Relaxed point defects in Li2In2BeMg5Te10 (P1)

Each is one defect in a periodic cell, named by the atoms that it adds and removes. Nearby atoms may have rearranged, and its site needn't be the most stable one. Unless it was free, the lattice is the bulk crystal's, which may come from another functional.

One Te vacancy (Be3In6Li6Mg15Te29, charge +2), relaxed in r2SCAN+rVV10:
59
Lattice="-6.3551 -7.0163 -7.0668 -9.5256 7.0422 -0.0455 6.3413 0.0407 -14.2318" pbc="T T T"
Mg -3.112 -4.257 -19.936
Te -1.522 -6.341 -19.256
Mg -6.728 -1.974 -18.29
Te 1.609 -3.501 -17.761
Te -4.788 -3.774 -17.704
Mg -0.098 -5.638 -17.077
Be -2.77 1.647 -16.551
Te -1.744 -0.49 -16.465
Te -7.884 -0.601 -16.285
In -6.189 4.299 -15.666
In -3.226 -2.739 -15.562
Te -4.598 2.025 -15.103
Te 1.556 2.107 -14.959
Te -1.612 -4.896 -14.905
Li -0.089 0.037 -14.248
Li -6.293 0.055 -14.219
Te 1.587 -2.037 -13.573
Te -1.632 5.044 -13.605
Te -4.756 -1.975 -13.411
Mg -6.182 -4.281 -12.813
Mg -3.062 2.746 -12.826
Mg -9.47 2.82 -12.843
Te -7.847 0.749 -12.168
Te -4.523 -6.285 -11.889
Te -1.358 0.763 -11.936
Mg 3.148 -1.311 -11.39
Mg -9.548 -1.24 -11.424
Mg -3.055 -1.331 -11.311
Te -7.969 -3.477 -10.773
Te -4.732 3.553 -10.718
Te -1.696 -3.697 -10.636
Be -3.196 -5.601 -9.982
Be -0.021 1.346 -9.984
Mg -6.376 1.41 -9.977
Te 1.47 -0.505 -9.3
Te -11.243 -0.435 -9.308
Te -4.68 -0.635 -9.187
In -6.291 -2.825 -8.64
In 0.012 -2.781 -8.6
In -3.078 4.171 -8.503
Te -4.608 -5.01 -8.03
Te -1.345 2.022 -8.008
Te -7.952 2.121 -7.806
Li -9.38 -0.095 -7.404
Li -3.044 0.075 -7.159
Li -6.303 -6.918 -7.083
Li 3.095 0.043 -7.14
Te -4.796 4.987 -6.473
Te -7.898 -2.123 -6.426
Te -1.433 -1.973 -6.355
Mg -3.483 -3.645 -5.966
Mg -6.251 2.754 -5.721
Te -4.65 0.653 -5.093
Mg -6.325 -1.316 -4.275
Mg -9.379 5.705 -4.213
Te -7.987 3.345 -3.526
Mg -3.227 1.404 -2.905
Te -1.49 -0.598 -2.098
In -6.26 4.283 -1.45

One Te vacancy (Be3In6Li6Mg15Te29, charge -2), relaxed in r2SCAN+rVV10:
59
Lattice="-6.3551 -7.0163 -7.0668 -9.5256 7.0422 -0.0455 6.3413 0.0407 -14.2318" pbc="T T T"
Mg -3.117 -4.098 -19.881
Te -1.533 -6.286 -19.272
Mg -6.239 -1.31 -18.454
Te 1.633 -3.4 -17.815
Te -4.907 -3.676 -17.694
Mg -0.048 -5.552 -17.1
Be -3.16 1.448 -17.067
Te -7.933 -0.624 -16.371
Te -1.683 -0.409 -16.306
In -6.183 4.37 -15.72
In -3.239 -2.681 -15.593
Te -4.549 2.129 -15.125
Te -1.629 -4.87 -14.921
Li -6.312 0.147 -14.289
Li 0.075 0.18 -14.196
Li -3.38 -6.834 -14.053
Te 1.593 -2.075 -13.538
Te -1.488 4.971 -13.541
Te -4.842 -1.983 -13.431
Mg -2.993 2.743 -12.851
Mg -9.475 2.748 -12.815
Mg -6.754 -3.957 -12.469
Te -7.948 0.574 -12.183
Te -1.397 0.701 -11.87
Te -4.747 -5.999 -11.774
Mg -9.228 -1.888 -11.57
Mg 3.158 -1.285 -11.372
Mg -3.2 -1.371 -11.244
Te -4.82 3.45 -10.799
Te -1.678 -3.694 -10.621
Mg -6.398 1.181 -10.012
Be -12.666 1.346 -9.944
Be -0.079 1.405 -9.924
Te -11.08 -0.609 -9.555
Te 1.467 -0.46 -9.263
Te -4.999 -1.04 -9.206
In -6.713 -3.575 -8.686
In -3.143 4.154 -8.622
In 0.007 -2.771 -8.534
Te -1.46 2.015 -7.954
Te -7.963 2.071 -7.869
Te -4.274 -5.156 -7.824
Li -3.309 -0.027 -7.284
Li -9.63 -0.054 -7.162
Li -15.69 0.064 -7.144
Te -4.832 5.029 -6.57
Te -7.879 -2.018 -6.329
Te -1.502 -1.942 -6.341
Mg -6.273 2.779 -5.768
Mg -12.428 2.798 -5.69
Te -4.542 0.822 -4.989
Te -10.84 0.737 -4.752
Mg -6.309 -1.169 -4.251
Mg -9.368 5.754 -4.23
Te -8.011 3.352 -3.562
Mg -2.702 2.055 -3.144
Te -1.507 -0.462 -2.136
In -6.237 4.275 -1.517
Te -4.538 2.164 -0.894

One Te vacancy (Be3In6Li6Mg15Te29, charge +1, atomic moments summing to 0.5 μB), loosely relaxed in r2SCAN+rVV10:
59
Lattice="-6.3551 -7.0163 -7.0668 -9.5256 7.0422 -0.0455 6.3413 0.0407 -14.2318" pbc="T T T"
Mg -3.14 -4.292 -19.969
Te -1.489 -6.33 -19.259
Mg -6.676 -1.888 -18.347
Te 1.622 -3.495 -17.754
Te -4.8 -3.766 -17.716
Mg -9.595 1.398 -17.117
Be -2.942 1.529 -16.677
Te -1.738 -0.524 -16.406
Te -7.87 -0.613 -16.276
In -6.174 4.28 -15.656
In -3.217 -2.774 -15.575
Te -4.605 2.025 -15.049
Te 1.543 2.049 -14.952
Te -1.604 -4.929 -14.899
Li -6.26 0.027 -14.231
Li -0.083 0.023 -14.208
Te -1.528 5.029 -13.663
Te 1.61 -2.063 -13.557
Te -4.757 -2.025 -13.409
Mg -6.205 -4.306 -12.764
Mg -9.463 2.808 -12.839
Mg -3.009 2.836 -12.846
Te -7.826 0.736 -12.215
Te -1.375 0.798 -11.926
Te -4.523 -6.3 -11.838
Mg 3.172 -1.292 -11.388
Mg -3.078 -1.281 -11.325
Mg -9.554 -1.182 -11.344
Te -1.696 -3.619 -10.669
Te -7.994 -3.476 -10.73
Te -4.716 3.572 -10.714
Be -3.142 -5.55 -9.973
Mg -6.38 1.429 -10.026
Be -0.038 1.366 -9.978
Te 1.478 -0.475 -9.306
Te -4.72 -0.624 -9.204
Te -11.129 -0.238 -9.244
In -6.31 -2.817 -8.589
In 0.021 -2.763 -8.61
In -3.087 4.181 -8.481
Te -4.602 -4.989 -8.019
Te -1.356 2.023 -7.985
Te -7.903 2.16 -7.851
Li -9.397 0.027 -7.248
Li -3.093 0.094 -7.176
Li 3.081 0.033 -7.105
Li -15.781 0.067 -7.127
Te -7.948 -2.105 -6.404
Te -1.457 -1.927 -6.394
Te -4.787 4.988 -6.413
Mg -3.374 -3.756 -5.917
Mg -6.283 2.747 -5.685
Te -4.664 0.644 -5.074
Mg -6.358 -1.319 -4.262
Mg -9.369 5.636 -4.229
Te -8.24 3.145 -3.685
Mg -3.238 1.367 -2.863
Te -1.467 -0.633 -2.11
In -6.243 4.278 -1.731

One Li vacancy (Be3In6Li5Mg15Te30, charge -1), relaxed in r2SCAN+rVV10:
59
Lattice="-6.3551 -7.0163 -7.0668 -9.5256 7.0422 -0.0455 6.3413 0.0407 -14.2318" pbc="T T T"
Mg -3.085 -4.281 -19.896
Te -1.415 -6.35 -19.382
Mg -6.3 -1.358 -18.529
Te -4.878 -3.683 -17.76
Te 1.624 -3.477 -17.816
Mg -0.083 -5.627 -17.145
Be -3.217 1.423 -17.097
Te -7.87 -0.607 -16.352
Te -1.707 -0.457 -16.418
In -3.199 -2.725 -15.681
In -6.176 4.273 -15.717
Te -4.536 2.054 -15.099
Te 1.57 2.144 -14.961
Te -1.61 -4.897 -14.941
Li -6.286 0.104 -14.273
Li -0.054 0.06 -14.222
Te 1.604 -2.06 -13.562
Te -1.655 5.196 -13.579
Te -4.736 -1.989 -13.475
Mg -2.96 2.868 -12.881
Mg -6.185 -4.265 -12.791
Mg -9.493 2.826 -12.841
Te -7.883 0.718 -12.185
Te -4.552 -6.298 -11.867
Te -1.383 0.784 -11.921
Mg -9.547 -1.299 -11.367
Mg 3.205 -1.22 -11.425
Mg -3.066 -1.341 -11.34
Te -4.74 3.556 -10.761
Te -7.916 -3.504 -10.695
Te -1.709 -3.7 -10.608
Mg -6.385 1.409 -10.012
Be -0.025 1.406 -9.988
Be -12.763 1.396 -9.942
Te -11.245 -0.488 -9.287
Te 1.471 -0.474 -9.31
Te -4.709 -0.656 -9.22
In -3.045 4.196 -8.584
In -6.19 -2.923 -8.501
In -0.011 -2.744 -8.536
Te -1.365 2.017 -7.991
Te -4.617 -5.137 -7.929
Te -7.949 2.121 -7.842
Li -9.599 0.035 -7.103
Li 3.106 0.044 -7.113
Li -3.112 0.054 -7.147
Te -4.754 4.964 -6.487
Te -7.93 -2.089 -6.448
Te -1.563 -2.03 -6.335
Mg -12.576 2.718 -5.788
Mg -6.312 2.792 -5.69
Te -4.682 0.696 -5.049
Te -10.911 0.724 -4.791
Mg -6.355 -1.332 -4.285
Mg -9.471 5.685 -4.196
Te -8.051 3.325 -3.531
Mg -3.167 1.32 -2.858
Te -1.418 -0.608 -1.95
In -6.394 4.271 -1.404

One Mg vacancy (Be3In6Li6Mg14Te30, charge -2), relaxed in r2SCAN+rVV10:
59
Lattice="-6.3551 -7.0163 -7.0668 -9.5256 7.0422 -0.0455 6.3413 0.0407 -14.2318" pbc="T T T"
Mg -3.15 -4.205 -19.924
Te -1.519 -6.312 -19.303
Mg -6.257 -1.314 -18.486
Te 1.631 -3.466 -17.8
Te -4.882 -3.667 -17.732
Mg -0.043 -5.597 -17.111
Be -3.158 1.481 -17.104
Te -1.696 -0.447 -16.414
Te -7.898 -0.632 -16.345
In -3.17 -2.717 -15.658
In -6.115 4.359 -15.721
Te -4.559 2.06 -15.103
Te 1.58 2.142 -14.993
Te -1.626 -4.928 -14.93
Li -6.293 0.109 -14.279
Li -0.044 0.068 -14.216
Te 1.611 -2.061 -13.565
Te -1.552 5.052 -13.551
Te -4.757 -1.995 -13.479
Mg -3.014 2.799 -12.871
Mg -9.489 2.819 -12.844
Mg -6.109 -4.346 -12.738
Te -7.883 0.706 -12.18
Te -1.385 0.762 -11.906
Te -4.648 -6.389 -11.739
Mg -9.581 -1.291 -11.358
Mg 3.133 -1.269 -11.377
Mg -3.079 -1.37 -11.341
Te -7.923 -3.482 -10.7
Te -4.743 3.555 -10.741
Te -1.703 -3.709 -10.635
Be -3.25 -5.648 -9.968
Mg -6.398 1.404 -9.992
Be -0.028 1.393 -9.961
Te -11.258 -0.49 -9.266
Te 1.456 -0.479 -9.278
Te -4.678 -0.633 -9.197
In -6.215 -2.873 -8.526
In -0.124 -2.719 -8.478
In -3.065 4.162 -8.521
Te -1.362 2.002 -7.959
Te -4.506 -4.996 -7.895
Te -7.971 2.145 -7.874
Li -3.034 -0.073 -7.07
Li -9.598 0.065 -7.104
Li 3.004 0.07 -6.984
Te -4.796 4.961 -6.465
Te -7.923 -2.062 -6.433
Te -1.333 -1.962 -6.17
Mg -12.441 2.902 -5.749
Mg -6.42 2.798 -5.642
Te -4.697 0.745 -5.07
Te -10.905 0.757 -4.784
Mg -6.318 -1.302 -4.272
Te -8.178 3.412 -3.581
Mg -3.137 1.288 -2.867
Te -1.358 -0.728 -2.404
In -6.435 4.216 -1.588
Li 0.011 0.012 -0.194

One Mg vacancy (Be3In6Li6Mg14Te30, charge -1, atomic moments summing to 0.6 μB), relaxed in r2SCAN+rVV10:
59
Lattice="-6.3551 -7.0163 -7.0668 -9.5256 7.0422 -0.0455 6.3413 0.0407 -14.2318" pbc="T T T"
Mg -3.158 -4.2 -19.928
Te -1.523 -6.311 -19.319
Mg -6.259 -1.339 -18.476
Te 1.603 -3.488 -17.813
Te -4.88 -3.689 -17.728
Mg -0.078 -5.621 -17.086
Be -3.15 1.458 -17.117
Te -1.69 -0.456 -16.405
Te -7.9 -0.63 -16.346
In -6.086 4.303 -15.814
In -3.18 -2.72 -15.662
Te -4.531 2.057 -15.122
Te 1.581 2.14 -15.006
Te -1.662 -4.943 -14.889
Li -6.295 0.114 -14.285
Li -0.037 0.068 -14.221
Te 1.676 -2.041 -13.641
Te -1.534 5.032 -13.558
Te -4.741 -1.984 -13.471
Mg -3.003 2.79 -12.865
Mg -9.462 2.856 -12.86
Mg -6.17 -4.274 -12.743
Te -7.875 0.735 -12.192
Te -1.371 0.754 -11.907
Te -4.721 -6.355 -11.679
Mg -9.579 -1.25 -11.371
Mg 3.141 -1.281 -11.393
Mg -3.067 -1.366 -11.329
Te -7.929 -3.437 -10.684
Te -4.74 3.552 -10.748
Te -1.681 -3.7 -10.608
Mg -6.393 1.407 -9.998
Be -0.033 1.387 -9.957
Be -3.223 -5.619 -9.935
Te -11.263 -0.48 -9.276
Te 1.442 -0.506 -9.279
Te -4.674 -0.626 -9.197
In -6.219 -2.841 -8.508
In -3.071 4.17 -8.531
In -0.081 -2.752 -8.419
Te -1.366 2.009 -7.957
Te -4.519 -4.987 -7.91
Te -7.956 2.113 -7.848
Li -15.786 0.04 -7.253
Li -9.61 0.046 -7.106
Li -3.056 -0.014 -7.084
Li 2.979 0.002 -6.99
Te -4.796 4.948 -6.454
Te -7.93 -2.061 -6.427
Te -1.439 -1.984 -6.163
Mg -12.473 2.822 -5.724
Mg -6.4 2.784 -5.628
Te -4.692 0.722 -5.073
Te -10.899 0.724 -4.782
Mg -6.333 -1.304 -4.269
Te -8.182 3.41 -3.591
Mg -3.155 1.355 -2.905
Te -1.303 -0.651 -2.411
In -6.428 4.216 -1.604

One Be vacancy (Be2In6Li6Mg15Te30, charge -2), relaxed in r2SCAN+rVV10:
59
Lattice="-6.3551 -7.0163 -7.0668 -9.5256 7.0422 -0.0455 6.3413 0.0407 -14.2318" pbc="T T T"
Mg -3.163 -4.179 -19.901
Te -1.522 -6.274 -19.242
Mg -6.192 -1.291 -18.56
Te 1.666 -3.478 -17.799
Te -4.873 -3.683 -17.708
Mg -9.516 1.441 -17.119
Te -7.81 -0.615 -16.365
Te -1.719 -0.517 -16.41
In -3.07 -2.757 -15.674
In -6.189 4.145 -15.582
Te -4.532 2.043 -15.115
Te 1.549 2.188 -14.969
Te -1.588 -5.002 -14.89
Li -6.23 0.146 -14.257
Li -0.118 0.067 -14.284
Te -4.707 -2.013 -13.502
Te 1.555 -2.005 -13.529
Te -1.571 5.021 -13.538
Mg -3.09 2.774 -12.911
Mg -6.187 -4.236 -12.801
Mg -9.478 2.83 -12.835
Te -7.859 0.731 -12.174
Te -4.568 -6.27 -11.864
Te -1.392 0.782 -11.914
Mg -9.555 -1.26 -11.387
Mg -3.078 -1.336 -11.365
Mg 3.149 -1.265 -11.384
Te -7.943 -3.485 -10.704
Te -4.735 3.582 -10.733
Te -1.699 -3.681 -10.614
Mg -6.384 1.437 -9.992
Be -0.032 1.419 -9.991
Be -3.209 -5.622 -9.939
Te 1.448 -0.472 -9.281
Te -11.215 -0.424 -9.305
Te -4.704 -0.638 -9.227
In -3.011 4.228 -8.583
In -6.249 -2.856 -8.505
In -0.021 -2.754 -8.51
Te -4.552 -5.011 -7.95
Te -1.376 2.017 -7.984
Te -7.939 2.134 -7.828
Li -15.813 0.051 -7.155
Li 3.09 0.002 -7.086
Li -9.643 0.061 -7.097
Li -3.117 0.053 -7.131
Te -4.735 4.958 -6.494
Te -7.921 -2.048 -6.422
Te -1.567 -2.025 -6.326
Mg -12.487 2.652 -5.722
Mg -6.331 2.834 -5.639
Te -4.723 0.685 -5.07
Te -10.879 0.705 -4.849
Mg -6.362 -1.349 -4.167
Mg -9.373 5.616 -4.23
Te -8.034 3.319 -3.533
Mg -3.246 1.367 -2.883
Te -1.547 -0.667 -2.105
In -6.392 4.316 -1.559

One Be vacancy (Be2In6Li6Mg15Te30, charge -1, atomic moments summing to 0.6 μB), relaxed in r2SCAN+rVV10:
59
Lattice="-6.3551 -7.0163 -7.0668 -9.5256 7.0422 -0.0455 6.3413 0.0407 -14.2318" pbc="T T T"
Mg -3.165 -4.242 -19.931
Te -1.526 -6.314 -19.242
Mg -6.266 -1.434 -18.455
Te 1.643 -3.473 -17.764
Te -4.897 -3.772 -17.738
Mg -9.54 1.419 -17.121
Te -1.958 -0.47 -16.671
Te -7.826 -0.614 -16.317
In -3.155 -2.783 -15.715
In -6.231 4.223 -15.546
Te -4.581 2.103 -15.12
Te 1.527 2.16 -14.995
Te -1.597 -4.948 -14.904
Li -0.26 0.146 -14.384
Li -6.231 0.167 -14.235
Te 1.456 -1.923 -13.56
Te -4.716 -2 -13.522
Te -1.557 5.049 -13.537
Mg -3.106 2.806 -12.911
Mg -6.171 -4.249 -12.82
Mg -9.485 2.855 -12.829
Te -7.854 0.769 -12.166
Te -1.429 0.783 -11.949
Te -4.536 -6.246 -11.82
Mg -3.085 -1.348 -11.373
Mg 3.099 -1.27 -11.396
Mg -9.507 -1.247 -11.362
Te -7.894 -3.486 -10.707
Te -4.748 3.595 -10.735
Te -1.695 -3.677 -10.599
Mg -6.364 1.433 -9.985
Be -0.071 1.364 -9.999
Be -12.693 1.425 -9.941
Te 1.434 -0.484 -9.266
Te -11.17 -0.418 -9.257
Te -4.681 -0.644 -9.223
In -3.034 4.211 -8.567
In -6.172 -2.895 -8.524
In -0.017 -2.769 -8.5
Te -1.387 2.003 -7.991
Te -4.465 -5.027 -7.871
Te -7.898 2.152 -7.809
Li -6.278 -6.966 -7.107
Li -9.457 0.012 -7.135
Li -3.104 0.027 -7.117
Li 3.086 0.03 -7.073
Te -7.893 -2.138 -6.467
Te -4.711 5.005 -6.47
Te -1.528 -2.039 -6.285
Mg -12.428 2.696 -5.593
Mg -6.292 2.876 -5.633
Te -4.72 0.697 -5.079
Te -10.817 0.518 -4.836
Mg -6.358 -1.354 -4.267
Mg -9.346 5.655 -4.2
Te -8.003 3.356 -3.53
Mg -3.228 1.39 -2.905
Te -1.542 -0.634 -2.094
In -6.357 4.329 -1.54

One In vacancy (Be3In5Li6Mg15Te30, charge -3), relaxed in r2SCAN+rVV10:
59
Lattice="-6.3551 -7.0163 -7.0668 -9.5256 7.0422 -0.0455 6.3413 0.0407 -14.2318" pbc="T T T"
Li -9.386 -0.033 -21.307
Mg -3.243 -4.284 -20.074
Te -1.518 -6.268 -19.245
Mg -6.399 -1.371 -18.58
Te -4.882 -3.676 -17.761
Te 1.644 -3.462 -17.821
Be -3.175 1.495 -17.185
Mg -9.543 1.436 -17.123
Te -1.696 -0.45 -16.402
Te -7.862 -0.618 -16.306
In -3.187 -2.719 -15.718
In -6.148 4.225 -15.687
Te -4.522 2.031 -15.097
Te -1.601 -4.897 -14.917
Li 0.081 0.213 -14.259
Li -6.255 0.099 -14.244
Te -1.371 4.995 -13.72
Te 1.608 -2.05 -13.574
Te -4.718 -2.014 -13.475
Mg -2.876 2.96 -12.922
Mg -6.22 -4.261 -12.757
Mg -9.467 2.824 -12.827
Te -7.876 0.704 -12.18
Te -4.577 -6.284 -11.875
Te -1.37 0.792 -11.926
Mg -3.055 -1.307 -11.351
Mg 3.183 -1.277 -11.403
Mg -9.654 -1.204 -11.225
Te -4.721 3.55 -10.761
Te -7.961 -3.476 -10.686
Te -1.694 -3.654 -10.637
Be -12.651 1.341 -9.991
Mg -6.401 1.429 -10
Be -0.019 1.423 -9.993
Te -11.396 -0.544 -9.278
Te 1.469 -0.485 -9.3
Te -4.714 -0.641 -9.228
In -6.255 -2.881 -8.506
In -0.003 -2.782 -8.531
In -3.086 4.21 -8.532
Te -4.545 -5.025 -7.966
Te -1.372 2.03 -7.986
Te -7.944 2.099 -7.817
Li -9.726 0.006 -7.22
Li -3.101 0.043 -7.148
Li 3.116 0.024 -7.088
Te -7.947 -2.075 -6.422
Te -4.77 4.939 -6.424
Te -1.525 -2.022 -6.328
Mg -12.507 2.712 -5.767
Mg -6.406 2.781 -5.556
Te -4.652 0.703 -5.063
Te -10.931 0.676 -4.787
Mg -6.351 -1.289 -4.284
Mg -9.287 5.511 -4.202
Te -7.971 3.282 -3.383
Mg -3.307 1.392 -2.735
Te -1.476 -0.636 -2.132
Te -4.894 2.317 -0.817

One In vacancy (Be3In5Li6Mg15Te30, charge -2, atomic moments summing to 0.5 μB), relaxed in r2SCAN+rVV10:
59
Lattice="-6.3551 -7.0163 -7.0668 -9.5256 7.0422 -0.0455 6.3413 0.0407 -14.2318" pbc="T T T"
Mg -3.171 -4.277 -19.944
Te -1.425 -6.343 -19.352
Mg -6.25 -1.44 -18.574
Te 1.632 -3.45 -17.826
Te -4.835 -3.731 -17.68
Mg -9.538 1.425 -17.168
Be -3.205 1.516 -17.198
Te -7.854 -0.661 -16.419
Te -1.743 -0.436 -16.389
In -6.184 4.267 -15.693
In -3.17 -2.725 -15.628
Te -4.543 2.07 -15.121
Te -1.571 -4.918 -14.933
Te 1.299 2.417 -14.834
Li -6.275 0.098 -14.334
Li -0.06 0.152 -14.211
Te -1.108 4.728 -13.807
Te 1.596 -2.004 -13.571
Te -4.757 -1.993 -13.444
Mg -2.873 2.829 -12.927
Mg -9.46 2.843 -12.839
Mg -6.243 -4.256 -12.735
Te -7.847 0.726 -12.24
Te -4.583 -6.268 -11.867
Te -1.385 0.729 -11.861
Mg 3.205 -1.275 -11.411
Mg -3.105 -1.341 -11.292
Mg -9.642 -1.146 -11.278
Te -4.685 3.543 -10.807
Te -7.981 -3.426 -10.655
Te -1.689 -3.662 -10.643
Be -12.636 1.355 -10.003
Mg -6.383 1.423 -10.045
Be -0.011 1.378 -9.947
Te -11.368 -0.534 -9.304
Te 1.504 -0.498 -9.29
Te -4.731 -0.637 -9.162
In -3.07 4.189 -8.555
In -6.261 -2.887 -8.468
In -0.001 -2.778 -8.542
Te -4.518 -5.029 -7.965
Te -1.376 2.014 -7.963
Te -7.928 2.111 -7.864
Li -9.702 0.041 -7.251
Li 3.122 0.029 -7.071
Li -3.13 0.069 -7.071
Te -4.749 4.942 -6.456
Te -7.969 -2.068 -6.4
Te -1.527 -2.005 -6.343
Mg -12.505 2.744 -5.763
Mg -6.444 2.829 -5.594
Te -4.723 0.75 -4.997
Te -10.928 0.687 -4.821
Mg -6.383 -1.288 -4.247
Mg -9.34 5.569 -4.203
Te -8.017 3.315 -3.413
Mg -3.419 1.57 -2.722
Te -1.579 -0.542 -2.145
Li -9.238 6.832 -0.18

One interstitial Te atom (Be3In6Li6Mg15Te31, charge -2), loosely relaxed in r2SCAN+rVV10:
61
Lattice="-6.3551 -7.0163 -7.0668 -9.5256 7.0422 -0.0455 6.3413 0.0407 -14.2318" pbc="T T T"
Mg -3.06 -4.267 -20.021
Te -1.479 -6.38 -19.292
Mg -6.265 -1.349 -18.445
Te -4.794 -3.683 -17.895
Te 1.628 -3.646 -17.781
Mg -9.623 1.309 -17.068
Be -3.169 1.429 -17.1
Te -7.909 -0.706 -16.297
Te -1.837 -0.483 -16.254
In -6.208 4.222 -15.726
In -3.38 -2.725 -15.611
Te -4.53 2.062 -15.126
Te 1.62 2.121 -15.058
Te -1.704 -4.84 -14.937
Li 0.05 0.007 -14.348
Li -6.314 0.119 -14.251
Te 1.603 -2.128 -13.592
Te -1.546 5.04 -13.546
Te -4.886 -2.025 -13.376
Mg -2.966 2.744 -12.873
Mg -9.531 2.757 -12.844
Mg -6.548 -4.204 -12.718
Te -7.958 0.633 -12.173
Te -1.359 0.639 -12.153
Te -4.724 -6.117 -11.759
Mg -9.746 -1.454 -11.689
Mg -6.245 5.581 -11.521
Mg -3.117 -1.344 -11.307
Te -4.696 3.395 -10.747
Te -1.697 -3.694 -10.605
Be 0.098 1.294 -10.328
Te -7.666 -3.237 -10.163
Mg -6.419 1.274 -9.993
Be -12.735 1.422 -9.949
Te 1.527 -0.553 -9.535
Te -11.223 -0.503 -9.398
Te -4.49 -0.496 -9.034
In -9.454 4.292 -8.608
Te -1.054 1.958 -8.397
In -3.158 4.128 -8.399
In -5.938 -2.719 -8.138
Te -4.378 -5.041 -7.794
Te -7.902 2.104 -7.803
Li -6.248 -6.966 -7.184
Li -9.569 0.007 -7.16
Li 2.601 0.471 -7.211
Li -2.985 0.39 -6.907
Te -5.333 5.457 -6.773
Te -1.485 -1.929 -6.373
Te -7.923 -2.062 -6.257
Mg -6.021 2.851 -5.776
Te -3.018 3.004 -5.781
Mg -12.38 2.809 -5.669
Te -5 0.37 -4.814
Te -10.847 0.7 -4.786
Mg -9.335 5.642 -4.263
Mg -6.545 -1.6 -3.952
Te -7.968 3.283 -3.595
Mg -3.14 1.545 -3.094
Te -1.542 -0.625 -2.184
In -6.324 4.256 -1.502

One interstitial Te atom (Be3In6Li6Mg15Te31, charge -1, atomic moments summing to 0.6 μB), loosely relaxed in r2SCAN+rVV10:
61
Lattice="-6.3551 -7.0163 -7.0668 -9.5256 7.0422 -0.0455 6.3413 0.0407 -14.2318" pbc="T T T"
Mg -3.042 -4.219 -19.949
Te -1.433 -6.34 -19.355
Mg -6.139 -1.365 -18.581
Te -4.795 -3.735 -17.819
Te 1.67 -3.567 -17.773
Mg -9.577 1.363 -17.151
Be -3.234 1.304 -16.988
Te -7.786 -0.647 -16.484
Te -1.759 -0.564 -16.296
In -6.101 4.193 -15.714
In -3.256 -2.819 -15.611
Te -4.606 1.919 -15.059
Te -1.617 -4.97 -14.916
Te 1.622 2.101 -14.947
Li -6.399 0.015 -14.252
Li 0.032 -0.015 -14.299
Li -3.797 -6.439 -14.183
Te 1.658 -2.12 -13.622
Te -1.545 4.955 -13.53
Te -4.83 -2.032 -13.444
Mg -2.918 2.627 -12.946
Mg -6.753 -3.995 -12.818
Mg -9.483 2.796 -12.841
Te -7.992 0.622 -12.174
Te -1.307 0.583 -12.042
Te -4.884 -5.839 -11.641
Mg -6.204 5.647 -11.584
Mg -9.941 -1.209 -11.432
Mg -3.104 -1.416 -11.324
Te -4.695 3.384 -10.898
Te -1.662 -3.717 -10.588
Te -8.011 -3.291 -10.374
Be 0.205 1.194 -10.233
Mg -6.4 1.285 -10.048
Be -3.274 -5.532 -9.815
Te 1.671 -0.607 -9.461
Te -4.611 -0.622 -9.136
Te -11.321 -0.384 -9.112
In -2.713 3.959 -9.007
In -9.421 4.27 -8.613
In -6.176 -2.804 -8.339
Te -1.068 1.788 -8.277
Te -4.48 -4.951 -7.762
Te -7.837 2.101 -7.85
Li -15.721 0.009 -7.252
Li -9.514 0.09 -7.078
Li -3.042 0.227 -7.045
Te -1.373 -1.934 -6.363
Te -3.443 3.786 -6.393
Te -7.908 -2.007 -6.293
Mg -6.191 2.754 -5.658
Mg -12.374 2.86 -5.666
Te -6.106 5.559 -5.741
Te -4.701 0.529 -4.884
Te -10.818 0.745 -4.789
Mg -8.96 5.576 -4.429
Mg -6.361 -1.435 -4.079
Te -8.046 3.085 -3.437
Mg -3.07 1.336 -2.833
Te -1.33 -0.78 -2.275
In -6.328 4.217 -1.495

One interstitial Te atom (Be3In6Li6Mg15Te31, charge -3, atomic moments summing to 0.6 μB), loosely relaxed in r2SCAN+rVV10:
61
Lattice="-6.3551 -7.0163 -7.0668 -9.5256 7.0422 -0.0455 6.3413 0.0407 -14.2318" pbc="T T T"
Mg -3.088 -4.275 -20.017
Te -1.494 -6.384 -19.316
Mg -6.265 -1.322 -18.446
Te -4.805 -3.675 -17.877
Te 1.624 -3.657 -17.813
Mg -9.611 1.277 -17.085
Be -3.169 1.419 -17.116
Te -7.884 -0.691 -16.327
Te -1.84 -0.483 -16.231
In -6.212 4.23 -15.764
In -3.378 -2.743 -15.587
Te -4.542 2.058 -15.17
Te 1.632 2.123 -15.092
Te -1.743 -4.907 -14.946
Li -6.335 0.125 -14.277
Li 0.021 0.066 -14.325
Te 1.525 -2.126 -13.684
Te -1.543 5.035 -13.555
Te -4.858 -1.984 -13.351
Mg -9.559 2.737 -12.87
Mg -2.962 2.722 -12.93
Mg -6.554 -4.137 -12.653
Te -8.009 0.599 -12.201
Te -1.329 0.668 -12.088
Te -4.75 -6.047 -11.671
Mg -9.835 -1.443 -11.681
Mg -6.273 5.544 -11.653
Mg -3.09 -1.325 -11.276
Te -4.786 3.352 -10.969
Te -1.68 -3.689 -10.593
Be 0.14 1.277 -10.234
Te -7.644 -3.177 -10.096
Mg -6.407 1.264 -10.074
Be -12.727 1.442 -9.9
Te 1.599 -0.601 -9.586
Te -11.223 -0.488 -9.353
Te -4.447 -0.437 -9.017
In -9.394 4.278 -8.618
In -3.254 4.073 -8.434
Te -0.924 1.902 -8.249
In -5.903 -2.662 -8.109
Te -4.369 -5.013 -7.757
Te -7.859 2.07 -7.845
Li -6.249 -6.96 -7.201
Li -9.517 -0.011 -7.17
Li 2.476 0.468 -7.163
Li -2.926 0.426 -6.877
Te -5.495 5.458 -6.605
Te -1.436 -1.942 -6.385
Te -7.934 -2.08 -6.227
Mg -6.006 2.817 -5.77
Mg -12.338 2.81 -5.659
Te -3.022 3.021 -5.689
Te -4.996 0.324 -4.833
Te -10.806 0.689 -4.822
Mg -9.285 5.65 -4.281
Mg -6.554 -1.605 -3.934
Te -7.968 3.264 -3.598
Mg -3.12 1.582 -3.159
Te -1.535 -0.619 -2.219
In -6.325 4.258 -1.51
